Relaxed structures: R-3m MgCN2(01-12) on Ia-3 In2O3(100)

6 cells of MgCN2(01-12) on 1 of In2O3(100), with [01-1-1] along [001]; the film is strained by +4.3% and +0.2% in the plane and −0.3% along its normal. The learned potential PET-MAD placed the film on the substrate, for up to three pairs of terminations. DFT then relaxed up to 6 Å on each side of the interface, with the rest of the substrate held and the rest of the film rigid, and the same atoms of each slab alone.

The interface (42 C, 64 In, 42 Mg, 84 N and 96 O atoms), relaxed in r2SCAN+rVV10:
328
Lattice="10.1503 0 0 0 10.1503 0 0 0 53.76" pbc="T T F"
O 6.409 3.886 6.904
O 8.836 6.259 6.903
In 5.575 2.577 8.112
In 7.619 5.078 8.135
In 9.663 7.572 8.113
In 2.544 0 8.665
O 3.721 1.761 8.806
O 1.368 8.387 8.803
O 8.963 3.626 9.146
O 6.267 6.527 9.143
O 6.556 1.081 9.171
O 8.681 9.07 9.167
O 1.162 1.143 9.651
O 3.92 9.009 9.656
O 6.185 3.774 9.754
O 9.039 6.376 9.751
In 7.704 2.471 10.416
In 7.526 7.684 10.414
In 5.189 0.315 10.518
In 10.041 9.839 10.517
In 2.545 2.448 10.567
In 9.93 4.764 10.599
In 5.3 5.39 10.596
In 2.536 7.704 10.568
O 3.901 3.886 11.431
O 1.177 6.267 11.433
O 9.044 1.218 11.517
O 6.186 8.935 11.518
O 3.561 1.08 11.823
O 1.169 3.529 11.771
O 3.909 6.622 11.771
O 1.516 9.072 11.823
O 6.691 6.246 11.949
O 6.309 1.545 11.975
O 8.54 3.906 11.95
O 8.921 8.608 11.974
In 7.613 0.001 12.734
In 2.538 5.075 12.679
In 4.769 2.532 13.037
In 0.306 7.62 13.038
In 9.796 2.534 13.054
In 5.43 7.617 13.053
In 2.538 0 13.397
In 7.613 5.076 13.427
O 8.582 1.111 14.245
O 1.201 1.568 14.155
O 6.276 3.507 14.155
O 3.507 3.964 14.245
O 1.568 6.186 14.245
O 8.949 6.643 14.155
O 3.874 8.582 14.155
O 6.643 9.04 14.245
O 3.964 1.201 14.612
O 9.04 3.874 14.612
O 6.186 6.276 14.612
O 1.111 8.949 14.612
In 0 0.34 15.582
In 2.538 2.538 15.582
In 7.613 2.538 15.582
In 5.075 4.735 15.582
In 0 5.415 15.582
In 2.538 7.613 15.582
In 7.613 7.613 15.582
In 5.075 9.81 15.582
O 6.186 1.201 16.552
O 1.111 3.874 16.552
O 3.964 6.276 16.552
O 9.04 8.949 16.552
O 1.568 1.111 16.919
O 6.643 3.964 16.919
O 8.582 6.186 16.919
O 3.507 9.04 16.919
O 8.949 1.568 17.009
O 3.874 3.507 17.009
O 1.201 6.643 17.009
O 6.276 8.582 17.009
In 7.613 0 17.779
In 2.538 5.075 17.779
In 0.34 2.538 18.119
In 5.415 2.538 18.119
In 4.735 7.613 18.119
In 9.81 7.613 18.119
In 2.538 0 18.46
In 7.613 5.075 18.46
O 3.874 1.568 19.23
O 8.949 3.507 19.23
O 6.276 6.643 19.23
O 1.201 8.582 19.23
O 6.643 1.111 19.32
O 1.568 3.964 19.32
O 3.507 6.186 19.32
O 8.582 9.04 19.32
O 1.111 1.201 19.688
O 6.186 3.874 19.688
O 9.04 6.276 19.688
O 3.964 8.949 19.688
In 5.075 0.34 20.657
In 2.538 2.538 20.657
In 7.613 2.538 20.657
In 0 4.735 20.657
In 5.075 5.415 20.657
In 2.538 7.613 20.657
In 7.613 7.613 20.657
In 0 9.81 20.657
O 9.04 1.201 21.627
O 3.964 3.874 21.627
O 1.111 6.276 21.627
O 6.186 8.949 21.627
O 3.507 1.111 21.994
O 8.582 3.964 21.994
O 6.643 6.186 21.994
O 1.568 9.04 21.994
O 6.276 1.568 22.084
O 1.201 3.507 22.084
O 3.874 6.643 22.084
O 8.949 8.582 22.084
In 7.611 0.007 22.846
In 2.533 5.078 22.812
In 4.724 2.532 23.192
In 9.846 2.532 23.198
In 0.345 7.627 23.2
In 5.377 7.637 23.214
In 2.524 0.009 23.53
In 7.631 5.119 23.566
O 1.226 1.572 24.292
O 3.456 3.921 24.293
O 1.595 6.235 24.299
O 3.827 8.6 24.288
O 8.633 1.109 24.384
O 6.273 3.556 24.412
O 6.581 9.09 24.389
O 8.958 6.694 24.515
O 3.974 1.204 24.714
O 1.053 8.96 24.738
O 9.003 3.919 24.786
O 6.264 6.312 24.817
In 4.894 4.819 25.574
In 0.187 5.375 25.636
In 7.621 2.458 25.657
In 7.608 7.832 25.735
In 0.05 0.344 25.762
In 2.645 2.451 25.837
In 2.417 7.707 25.836
In 4.983 9.838 25.759
O 3.951 6.382 26.524
O 6.249 1.168 26.553
O 1.129 3.799 26.61
O 8.855 9.206 26.734
O 1.511 1.05 27.048
O 4.012 3.611 27.002
O 1.122 6.533 27.064
O 3.517 9.119 27.066
O 8.813 1.936 27.378
O 6.336 8.459 27.376
In 7.506 0.199 27.857
In 2.565 5.016 27.851
In 0.55 2.459 28.211
In 4.53 7.69 28.164
O 2.094 3.388 29.181
O 3.284 6.442 29.151
N 7.062 0.778 29.946
C 5.864 1.076 30.195
N 9.844 1.563 30.359
N 9.838 4.895 30.427
N 4.865 8.404 30.401
N 4.73 1.369 30.486
N 9.857 8.2 30.603
Mg 3.283 3.125 30.704
N 4.739 4.675 30.844
C 0.805 1.423 30.891
Mg 8.641 3.297 30.898
C 5.989 8.251 30.85
Mg 8.562 9.789 30.924
C 5.925 4.707 31.011
C 0.789 4.902 30.967
Mg 3.326 6.406 31.024
Mg 8.565 6.49 31.003
C 0.874 8.227 30.95
Mg 3.412 9.878 31.02
N 7.161 4.756 31.228
N 7.124 8.103 31.306
N 1.909 1.286 31.385
N 2.041 8.254 31.352
N 1.873 4.911 31.529
N 8.71 3.015 33.004
N 8.715 9.997 33.018
N 3.618 3.065 33.117
N 8.757 6.474 33.132
N 3.678 6.553 33.146
N 3.675 9.897 33.151
Mg 2.269 1.42 33.514
C 9.839 3.036 33.504
C 4.774 3.056 33.499
Mg 2.284 4.8 33.537
Mg 7.335 4.784 33.459
C 4.827 6.51 33.549
Mg 2.268 8.185 33.508
Mg 7.36 8.15 33.493
C 4.831 9.89 33.537
C 9.847 9.929 33.501
Mg 7.347 1.425 33.632
C 9.898 6.49 33.578
N 5.947 3.05 33.896
N 5.999 9.879 33.924
N 0.804 3.063 33.996
N 0.886 6.507 34.021
N 5.984 6.465 33.96
N 0.816 9.855 33.983
N 2.642 1.466 35.64
N 7.717 1.466 35.64
N 2.642 4.849 35.64
N 7.717 4.849 35.64
N 2.642 8.232 35.64
N 7.717 8.232 35.64
C 3.759 1.346 36.127
C 8.834 1.346 36.127
Mg 1.225 3.042 36.126
Mg 6.301 3.042 36.126
C 3.759 4.729 36.127
C 8.834 4.729 36.127
Mg 1.225 6.425 36.126
Mg 6.301 6.425 36.126
C 3.759 8.113 36.127
C 8.834 8.113 36.127
Mg 1.225 9.809 36.126
Mg 6.301 9.809 36.126
N 4.876 1.228 36.612
N 9.951 1.228 36.612
N 4.876 4.612 36.612
N 9.951 4.612 36.612
N 4.876 7.995 36.612
N 9.951 7.995 36.612
N 1.602 3.157 38.242
N 6.677 3.157 38.242
N 1.602 6.541 38.242
N 6.677 6.541 38.242
N 1.602 9.924 38.242
N 6.677 9.924 38.242
Mg 0.185 1.35 38.727
Mg 5.26 1.35 38.727
C 2.719 3.038 38.728
C 7.794 3.038 38.728
Mg 0.185 4.734 38.727
Mg 5.26 4.734 38.727
C 2.719 6.421 38.728
C 7.794 6.421 38.728
Mg 0.185 8.117 38.727
Mg 5.26 8.117 38.727
C 2.719 9.805 38.728
C 7.794 9.805 38.728
N 3.835 2.92 39.214
N 8.91 2.92 39.214
N 3.835 6.303 39.214
N 8.91 6.303 39.214
N 3.835 9.687 39.214
N 8.91 9.687 39.214
N 0.561 1.466 40.843
N 5.636 1.466 40.843
N 0.561 4.849 40.843
N 5.636 4.849 40.843
N 0.561 8.232 40.843
N 5.636 8.232 40.843
C 1.678 1.346 41.33
C 6.753 1.346 41.33
Mg 4.219 3.042 41.329
Mg 9.295 3.042 41.329
C 1.678 4.729 41.33
C 6.753 4.729 41.33
Mg 4.219 6.425 41.329
Mg 9.295 6.425 41.329
C 1.678 8.113 41.33
C 6.753 8.113 41.33
Mg 4.219 9.809 41.329
Mg 9.295 9.809 41.329
N 2.795 1.228 41.815
N 7.87 1.228 41.815
N 2.795 4.612 41.815
N 7.87 4.612 41.815
N 2.795 7.995 41.815
N 7.87 7.995 41.815
N 4.566 2.988 43.486
N 9.642 2.988 43.486
N 4.566 6.372 43.486
N 9.642 6.372 43.486
N 4.566 9.755 43.486
N 9.642 9.755 43.486
C 0.645 2.977 43.893
C 5.72 2.977 43.893
C 0.645 6.36 43.893
C 5.72 6.36 43.893
C 0.645 9.744 43.893
C 5.72 9.744 43.893
Mg 3.178 1.281 43.951
Mg 8.253 1.281 43.951
Mg 3.178 4.665 43.951
Mg 8.253 4.665 43.951
Mg 3.178 8.048 43.951
Mg 8.253 8.048 43.951
N 1.794 2.967 44.302
N 6.869 2.967 44.302
N 1.794 6.35 44.302
N 6.869 6.35 44.302
N 1.794 9.734 44.302
N 6.869 9.734 44.302
N 3.428 1.28 46.175
N 8.503 1.28 46.175
N 3.428 4.663 46.175
N 8.503 4.663 46.175
N 3.428 8.047 46.175
N 8.503 8.047 46.175
Mg 2.008 2.97 46.419
Mg 7.083 2.97 46.419
Mg 2.008 6.354 46.419
Mg 7.083 6.354 46.419
Mg 2.008 9.737 46.419
Mg 7.083 9.737 46.419
C 4.619 1.28 46.525
C 9.694 1.28 46.525
C 4.619 4.663 46.525
C 9.694 4.663 46.525
C 4.619 8.047 46.525
C 9.694 8.047 46.525
N 0.716 1.282 46.829
N 5.791 1.282 46.829
N 0.716 4.665 46.829
N 5.791 4.665 46.829
N 0.716 8.049 46.829
N 5.791 8.049 46.829

The strained slab of R-3m MgCN2(01-12) alone (42 C, 42 Mg and 84 N atoms), relaxed in r2SCAN+rVV10:
168
Lattice="10.1503 0 0 0 10.1503 0 0 0 30.24" pbc="T T F"
N 4.743 1.492 7.01
N 9.818 1.492 7.01
N 4.743 4.875 7.01
N 9.818 4.875 7.01
N 4.743 8.259 7.01
N 9.818 8.259 7.01
C 0.841 1.489 7.325
C 5.916 1.489 7.325
C 0.841 4.873 7.325
C 5.916 4.873 7.325
C 0.841 8.256 7.325
C 5.916 8.256 7.325
Mg 3.454 3.182 7.446
Mg 8.529 3.182 7.446
Mg 3.454 6.565 7.446
Mg 8.529 6.565 7.446
Mg 3.454 9.949 7.446
Mg 8.529 9.949 7.446
N 2.034 1.487 7.669
N 7.109 1.486 7.669
N 2.034 4.87 7.669
N 7.109 4.87 7.669
N 2.034 8.253 7.669
N 7.109 8.253 7.669
N 3.658 3.186 9.55
N 8.733 3.186 9.55
N 3.658 6.57 9.55
N 8.733 6.57 9.55
N 3.658 9.953 9.55
N 8.733 9.953 9.55
Mg 2.277 1.485 9.901
Mg 7.352 1.485 9.901
Mg 2.277 4.869 9.901
Mg 7.352 4.869 9.901
Mg 2.277 8.252 9.901
Mg 7.352 8.252 9.901
C 4.812 3.173 9.954
C 9.887 3.173 9.954
C 4.812 6.557 9.954
C 9.887 6.557 9.954
C 4.812 9.94 9.954
C 9.887 9.94 9.954
N 0.893 3.16 10.357
N 5.968 3.16 10.357
N 0.893 6.543 10.357
N 5.968 6.543 10.357
N 0.893 9.927 10.357
N 5.968 9.927 10.357
N 2.652 1.536 12.033
N 7.727 1.536 12.033
N 2.652 4.92 12.033
N 7.727 4.92 12.033
N 2.652 8.303 12.033
N 7.727 8.303 12.033
C 3.769 1.417 12.519
C 8.844 1.417 12.519
Mg 1.235 3.113 12.518
Mg 6.31 3.113 12.518
C 3.769 4.8 12.519
C 8.844 4.8 12.519
Mg 1.235 6.496 12.518
Mg 6.31 6.496 12.518
C 3.769 8.184 12.519
C 8.844 8.184 12.519
Mg 1.235 9.88 12.518
Mg 6.31 9.88 12.518
N 4.885 1.299 13.005
N 9.96 1.299 13.005
N 4.885 4.682 13.005
N 9.96 4.682 13.005
N 4.885 8.066 13.005
N 9.96 8.066 13.005
N 1.611 3.228 14.634
N 6.686 3.228 14.634
N 1.611 6.612 14.634
N 6.686 6.612 14.634
N 1.611 9.995 14.634
N 6.686 9.995 14.634
Mg 0.194 1.421 15.12
Mg 5.27 1.421 15.12
C 2.728 3.109 15.12
C 7.803 3.109 15.12
Mg 0.194 4.804 15.12
Mg 5.27 4.804 15.12
C 2.728 6.492 15.12
C 7.803 6.492 15.12
Mg 0.194 8.188 15.12
Mg 5.27 8.188 15.12
C 2.728 9.875 15.12
C 7.803 9.875 15.12
N 3.845 2.991 15.606
N 8.92 2.991 15.606
N 3.845 6.374 15.606
N 8.92 6.374 15.606
N 3.845 9.758 15.606
N 8.92 9.758 15.606
N 0.571 1.536 17.236
N 5.646 1.536 17.236
N 0.571 4.92 17.236
N 5.646 4.92 17.236
N 0.571 8.303 17.236
N 5.646 8.303 17.236
C 1.688 1.417 17.722
C 6.763 1.417 17.722
Mg 4.229 3.113 17.721
Mg 9.304 3.113 17.721
C 1.688 4.8 17.722
C 6.763 4.8 17.722
Mg 4.229 6.496 17.721
Mg 9.304 6.496 17.721
C 1.688 8.184 17.722
C 6.763 8.184 17.722
Mg 4.229 9.88 17.721
Mg 9.304 9.88 17.721
N 2.804 1.299 18.207
N 7.88 1.299 18.207
N 2.804 4.682 18.207
N 7.88 4.682 18.207
N 2.804 8.066 18.207
N 7.88 8.066 18.207
N 4.576 3.059 19.878
N 9.651 3.059 19.878
N 4.576 6.442 19.878
N 9.651 6.442 19.878
N 4.576 9.826 19.878
N 9.651 9.826 19.878
Mg 3.187 1.352 20.343
Mg 8.262 1.352 20.343
C 0.654 3.048 20.285
C 5.73 3.048 20.285
Mg 3.187 4.735 20.343
Mg 8.262 4.735 20.343
C 0.654 6.431 20.285
C 5.73 6.431 20.285
Mg 3.187 8.119 20.343
Mg 8.262 8.119 20.343
C 0.654 9.815 20.285
C 5.73 9.815 20.285
N 1.804 3.038 20.694
N 6.879 3.038 20.694
N 1.804 6.421 20.694
N 6.879 6.421 20.694
N 1.804 9.805 20.694
N 6.879 9.805 20.694
N 3.438 1.351 22.567
N 8.513 1.351 22.567
N 3.438 4.734 22.567
N 8.513 4.734 22.567
N 3.438 8.118 22.567
N 8.513 8.118 22.567
Mg 2.018 3.041 22.811
Mg 7.093 3.041 22.811
Mg 2.018 6.424 22.811
Mg 7.093 6.424 22.811
Mg 2.018 9.808 22.811
Mg 7.093 9.808 22.811
C 4.628 1.351 22.917
C 9.703 1.351 22.917
C 4.628 4.734 22.917
C 9.703 4.734 22.917
C 4.628 8.118 22.917
C 9.703 8.118 22.917
N 0.726 1.353 23.221
N 5.801 1.353 23.221
N 0.726 4.736 23.221
N 5.801 4.736 23.221
N 0.726 8.12 23.221
N 5.801 8.12 23.221

The interface (42 C, 64 In, 42 Mg, 84 N and 96 O atoms), relaxed in r2SCAN+rVV10:
328
Lattice="10.1503 0 0 0 10.1503 0 0 0 53.76" pbc="T T F"
O 9.063 6.175 7.093
In 9.81 7.582 8.301
In 8.007 5.124 8.51
In 4.911 7.549 8.619
O 1.586 8.314 8.745
In 2.464 0.05 8.834
O 6.762 7.004 8.853
O 3.758 1.6 9.198
O 9.254 3.575 9.308
O 6.848 0.972 9.392
O 3.711 6.112 9.399
O 8.887 9.05 9.389
O 6.502 4.15 9.582
O 4.014 9.008 9.7
O 1.096 1.173 9.843
O 9.12 6.37 9.972
In 7.719 2.528 10.419
In 5.231 0.528 10.534
In 2.558 7.486 10.647
In 5.186 5.231 10.732
In 7.685 7.775 10.696
In 2.567 2.405 10.764
In 10.044 4.728 10.844
In 10.078 9.917 10.818
O 3.969 3.799 11.636
O 6.163 8.992 11.614
O 9.011 1.278 11.707
O 1.167 6.225 11.655
O 1.588 8.976 11.899
O 3.58 1.018 12.014
O 1.238 3.496 12.007
O 6.661 6.248 11.952
O 6.303 1.668 12.075
O 8.538 3.937 12.078
O 3.912 6.586 12.1
O 8.939 8.676 12.232
In 7.537 0.091 12.877
In 2.576 5.068 12.886
In 4.767 2.494 13.234
In 9.784 2.545 13.233
In 0.34 7.61 13.215
In 5.429 7.638 13.183
In 2.547 10.12 13.54
In 7.593 5.089 13.55
O 1.201 1.568 14.313
O 6.276 3.507 14.313
O 8.949 6.643 14.313
O 3.874 8.582 14.313
O 8.582 1.111 14.403
O 3.507 3.964 14.403
O 1.568 6.186 14.403
O 6.643 9.04 14.403
O 3.964 1.201 14.77
O 9.04 3.874 14.77
O 6.186 6.276 14.77
O 1.111 8.949 14.77
In 0 0.34 15.74
In 2.538 2.538 15.74
In 7.613 2.538 15.74
In 5.075 4.735 15.74
In 0 5.415 15.74
In 2.538 7.613 15.74
In 7.613 7.613 15.74
In 5.075 9.81 15.74
O 6.186 1.201 16.71
O 1.111 3.874 16.71
O 3.964 6.276 16.71
O 9.04 8.949 16.71
O 1.568 1.111 17.077
O 6.643 3.964 17.077
O 8.582 6.186 17.077
O 3.507 9.04 17.077
O 8.949 1.568 17.167
O 3.874 3.507 17.167
O 1.201 6.643 17.167
O 6.276 8.582 17.167
In 7.613 0 17.937
In 2.538 5.075 17.937
In 0.34 2.538 18.278
In 5.415 2.538 18.278
In 4.735 7.613 18.278
In 9.81 7.613 18.278
In 2.538 0 18.618
In 7.613 5.075 18.618
O 3.874 1.568 19.388
O 8.949 3.507 19.388
O 6.276 6.643 19.388
O 1.201 8.582 19.388
O 6.643 1.111 19.479
O 1.568 3.964 19.479
O 3.507 6.186 19.479
O 8.582 9.04 19.479
O 1.111 1.201 19.846
O 6.186 3.874 19.846
O 9.04 6.276 19.846
O 3.964 8.949 19.846
In 5.075 0.34 20.815
In 2.538 2.538 20.815
In 7.613 2.538 20.815
In 0 4.735 20.815
In 5.075 5.415 20.815
In 2.538 7.613 20.815
In 7.613 7.613 20.815
In 0 9.81 20.815
O 9.04 1.201 21.785
O 3.964 3.874 21.785
O 1.111 6.276 21.785
O 6.186 8.949 21.785
O 3.507 1.111 22.152
O 6.276 1.568 22.242
O 1.201 3.507 22.242
O 8.582 3.964 22.152
O 6.643 6.186 22.152
O 3.874 6.643 22.242
O 8.949 8.582 22.242
O 1.568 9.04 22.152
In 7.595 0.005 23.038
In 2.553 5.074 23.015
In 4.731 2.534 23.339
In 9.812 2.548 23.35
In 0.365 7.637 23.347
In 5.391 7.627 23.352
In 7.592 5.085 23.689
In 2.584 10.094 23.672
O 1.211 1.502 24.36
O 6.251 3.534 24.447
O 3.846 8.531 24.422
O 3.523 3.92 24.541
O 1.62 6.266 24.468
O 8.553 1.165 24.566
O 8.902 6.676 24.56
O 6.571 9.087 24.649
O 4.046 1.179 24.908
O 8.989 3.935 24.933
O 6.188 6.298 24.941
O 1.137 8.934 24.869
In 0.113 5.495 25.715
In 0.045 0.285 25.803
In 2.557 2.395 25.824
In 7.555 2.59 25.851
In 4.991 4.8 25.884
In 7.536 7.647 25.92
In 4.924 9.687 25.983
In 2.5 7.702 26.091
O 1.161 3.863 26.419
O 9.004 8.964 26.64
O 3.789 6.135 26.871
O 6.157 0.984 27.063
O 1.389 1.137 27.201
O 6.519 3.946 27.198
O 0.985 6.654 27.231
O 3.451 9.142 27.213
O 8.746 1.659 27.369
O 3.645 3.359 27.426
O 6.592 8.186 27.772
In 0.257 2.675 27.938
In 2.312 5.117 27.903
In 7.745 9.976 27.875
In 5.34 2.547 28.126
O 0.807 4.206 29.038
Mg 6.404 7.641 29.697
N 7.982 9.703 30.024
N 7.905 6.135 30.064
N 2.767 5.903 30.151
N 5.182 2.544 30.307
N 7.848 2.674 30.289
C 3.965 5.932 30.416
C 3.929 2.51 30.487
Mg 6.708 4.452 30.543
N 2.803 9.272 30.454
C 9.1 9.484 30.487
C 9.014 6.095 30.564
C 4.008 9.325 30.569
Mg 6.554 0.928 30.745
N 2.75 2.491 30.65
C 8.986 2.51 30.689
N 5.16 5.963 30.698
Mg 1.474 7.59 30.665
N 5.24 9.367 30.75
Mg 1.508 0.761 30.802
Mg 1.308 4.257 30.826
N 0.046 9.272 30.973
N 10.14 2.33 31.088
N 10.129 6.047 31.098
N 6.716 4.264 32.688
N 6.724 0.942 32.794
N 1.685 7.601 32.82
N 6.762 7.647 32.813
N 1.659 0.784 32.921
N 1.632 4.246 32.889
Mg 5.41 6.013 33.102
Mg 5.411 9.283 33.099
C 2.833 0.848 33.249
C 7.872 0.902 33.231
Mg 0.279 2.506 33.221
C 2.807 4.257 33.224
C 7.851 4.253 33.168
Mg 0.234 5.995 33.209
C 2.841 7.631 33.204
C 7.898 7.657 33.232
Mg 0.28 9.262 33.215
Mg 5.379 2.61 33.272
N 4.015 0.92 33.572
N 8.978 4.239 33.638
N 3.987 4.271 33.565
N 4.007 7.658 33.588
N 9.009 0.856 33.667
N 9.056 7.669 33.668
N 0.647 2.511 35.312
N 5.722 2.511 35.312
N 0.647 5.894 35.312
N 5.722 5.894 35.312
N 0.647 9.278 35.312
N 5.722 9.278 35.312
Mg 4.305 0.934 35.797
Mg 9.38 0.934 35.797
C 1.764 2.63 35.798
C 6.839 2.63 35.798
Mg 4.305 4.318 35.797
Mg 9.38 4.318 35.797
C 1.764 6.014 35.798
C 6.839 6.014 35.798
Mg 4.305 7.701 35.797
Mg 9.38 7.701 35.797
C 1.764 9.397 35.798
C 6.839 9.397 35.798
N 2.881 2.748 36.283
N 7.956 2.748 36.283
N 2.881 6.132 36.283
N 7.956 6.132 36.283
N 2.881 9.515 36.283
N 7.956 9.515 36.283
N 4.682 0.819 37.913
N 9.757 0.819 37.913
N 4.682 4.202 37.913
N 9.757 4.202 37.913
N 4.682 7.586 37.913
N 9.757 7.586 37.913
C 0.723 0.939 38.399
C 5.799 0.939 38.399
Mg 3.265 2.626 38.398
Mg 8.34 2.626 38.398
C 0.723 4.322 38.399
C 5.799 4.322 38.399
Mg 3.265 6.01 38.398
Mg 8.34 6.01 38.398
C 0.723 7.705 38.399
C 5.799 7.705 38.399
Mg 3.265 9.393 38.398
Mg 8.34 9.393 38.398
N 1.84 1.056 38.885
N 6.915 1.056 38.885
N 1.84 4.44 38.885
N 6.915 4.44 38.885
N 1.84 7.823 38.885
N 6.915 7.823 38.885
N 3.641 2.511 40.514
N 8.716 2.511 40.514
N 3.641 5.894 40.514
N 8.716 5.894 40.514
N 3.641 9.278 40.514
N 8.716 9.278 40.514
Mg 2.224 0.934 41
Mg 7.299 0.934 41
C 4.758 2.63 41.001
C 9.833 2.63 41.001
Mg 2.224 4.318 41
Mg 7.299 4.318 41
C 4.758 6.014 41.001
C 9.833 6.014 41.001
Mg 2.224 7.701 41
Mg 7.299 7.701 41
C 4.758 9.397 41.001
C 9.833 9.397 41.001
N 0.799 2.748 41.486
N 5.875 2.748 41.486
N 0.799 6.132 41.486
N 5.875 6.132 41.486
N 0.799 9.515 41.486
N 5.875 9.515 41.486
N 2.571 0.988 43.157
N 7.646 0.988 43.157
N 2.571 4.371 43.157
N 7.646 4.371 43.157
N 2.571 7.755 43.157
N 7.646 7.755 43.157
C 3.725 0.999 43.564
C 8.8 0.999 43.564
Mg 1.182 2.695 43.622
Mg 6.257 2.695 43.622
C 3.725 4.383 43.564
C 8.8 4.383 43.564
Mg 1.182 6.079 43.622
Mg 6.257 6.079 43.622
C 3.725 7.766 43.564
C 8.8 7.766 43.564
Mg 1.182 9.462 43.622
Mg 6.257 9.462 43.622
N 4.874 1.009 43.973
N 9.949 1.009 43.973
N 4.874 4.393 43.973
N 9.949 4.393 43.973
N 4.874 7.776 43.973
N 9.949 7.776 43.973
N 1.433 2.696 45.846
N 6.508 2.696 45.846
N 1.433 6.08 45.846
N 6.508 6.08 45.846
N 1.433 9.463 45.846
N 6.508 9.463 45.846
Mg 0.013 1.006 46.09
Mg 5.088 1.006 46.09
Mg 0.013 4.39 46.09
Mg 5.088 4.39 46.09
Mg 0.013 7.773 46.09
Mg 5.088 7.773 46.09
C 2.623 2.696 46.196
C 7.698 2.696 46.196
C 2.623 6.08 46.196
C 7.698 6.08 46.196
C 2.623 9.463 46.196
C 7.698 9.463 46.196
N 3.796 2.694 46.5
N 8.871 2.694 46.5
N 3.796 6.078 46.5
N 8.871 6.078 46.5
N 3.796 9.461 46.5
N 8.871 9.461 46.5
